Relaxed crystal structures

Ce3Ni13B2 (P6/mmm), relaxed in r2SCAN:
{"group": "P6/mmm", "cell": {"a": 4.915, "c": 10.932}, "sites": [["Ce", "1a", 0, 0, 0], ["Ce", "2e", 0, 0, 0.3322], ["Ni", "3g", 0.5, 0, 0.5], ["Ni", "4h", "1/3", "2/3", 0.3183], ["Ni", "6i", 0.5, 0, 0.1333], ["B", "2c", "1/3", "2/3", 0]]}

CeNi2Al5 (Immm), relaxed in r2SCAN:
{"group": "Immm", "cell": {"a": 7.003, "b": 9.546, "c": 3.983}, "sites": [["Ce", "2a", 0, 0, 0], ["Ni", "4h", 0, 0.2617, 0.5], ["Al", "2b", 0, 0.5, 0.5], ["Al", "8n", 0.1893, 0.3409, 0]]}

CeRu4B4 (P42/n), relaxed in r2SCAN:
{"group": "P4_2/n", "origin": 1, "cell": {"a": 7.463, "c": 4.01}, "sites": [["Ce", "2b", 0, 0, 0.5], ["Ru", "8g", 0.1103, 0.3573, 0.1089], ["B", "8g", 0.2114, 0.3351, 0.6101]]}

CeNi3Al6 (P6/mmm), relaxed in r2SCAN:
{"group": "P6/mmm", "cell": {"a": 8.002, "c": 2.723}, "sites": [["Ce", "1a", 0, 0, 0], ["Ni", "3f", 0.5, 0, 0], ["Al", "6m", 0.2112, 0.4224, 0.5]]}

LaNi3Al6 (P6/mmm), no spin, relaxed in r2SCAN:
{"group": "P6/mmm", "cell": {"a": 8.037, "c": 2.778}, "sites": [["La", "1a", 0, 0, 0], ["Ni", "3f", 0.5, 0, 0], ["Al", "6m", 0.2139, 0.4278, 0.5]]}

CeNiPd8 (P4/m), relaxed in r2SCAN:
{"group": "P4/m", "cell": {"a": 6.211, "c": 4.062}, "sites": [["Ce", "1a", 0, 0, 0], ["Ni", "1d", 0.5, 0.5, 0.5], ["Pd", "4k", 0.3063, 0.8879, 0.5], ["Pd", "4j", 0.4064, 0.2033, 0]]}

CeNi6In3 (P6/mmm), relaxed in PBE:
{"group": "P6/mmm", "cell": {"a": 6.783, "c": 4.044}, "sites": [["Ce", "1a", 0, 0, 0], ["In", "3f", 0.5, 0, 0], ["Ni", "6m", 0.2067, 0.4134, 0.5]]}

CeNi5As3 (Cmcm), relaxed in r2SCAN:
{"group": "Cmcm", "cell": {"a": 3.728, "b": 12.053, "c": 11.708}, "sites": [["Ce", "4c", 0, 0.161, 0.25], ["Ni", "4a", 0, 0, 0], ["Ni", "8f", 0, 0.4507, 0.1449], ["Ni", "8f", 0, 0.8063, 0.0673], ["As", "8f", 0, 0.6208, 0.0434], ["As", "4c", 0, 0.8835, 0.25]]}

CeNi5Sb3 (Cmcm), relaxed in r2SCAN:
{"group": "Cmcm", "cell": {"a": 4.009, "b": 12.74, "c": 12.277}, "sites": [["Ce", "4c", 0, 0.1808, 0.25], ["Ni", "4a", 0, 0, 0], ["Ni", "8f", 0, 0.4569, 0.1443], ["Ni", "8f", 0, 0.8154, 0.0691], ["Sb", "8f", 0, 0.6258, 0.0432], ["Sb", "4c", 0, 0.9007, 0.25]]}

CeNi5Ge3 (Cmcm), relaxed in r2SCAN:
{"group": "Cmcm", "cell": {"a": 3.747, "b": 11.996, "c": 11.745}, "sites": [["Ce", "4c", 0, 0.1609, 0.25], ["Ni", "4a", 0, 0, 0], ["Ni", "8f", 0, 0.4488, 0.1445], ["Ni", "8f", 0, 0.8067, 0.0648], ["Ge", "8f", 0, 0.6192, 0.0424], ["Ge", "4c", 0, 0.886, 0.25]]}

CeNi5Sn3 (Cmcm), relaxed in r2SCAN:
{"group": "Cmcm", "cell": {"a": 4.092, "b": 12.769, "c": 11.965}, "sites": [["Ce", "4c", 0, 0.2389, 0.25], ["Ni", "4a", 0, 0, 0], ["Ni", "8f", 0, 0.4652, 0.1323], ["Ni", "8f", 0, 0.832, 0.0927], ["Sn", "8f", 0, 0.6435, 0.041], ["Sn", "4c", 0, 0.9654, 0.25]]}

CeRh3B2 (P6/mmm), relaxed in r2SCAN:
{"group": "P6/mmm", "cell": {"a": 5.493, "c": 3.057}, "sites": [["Ce", "1a", 0, 0, 0], ["Rh", "3g", 0.5, 0, 0.5], ["B", "2c", "1/3", "2/3", 0]]}
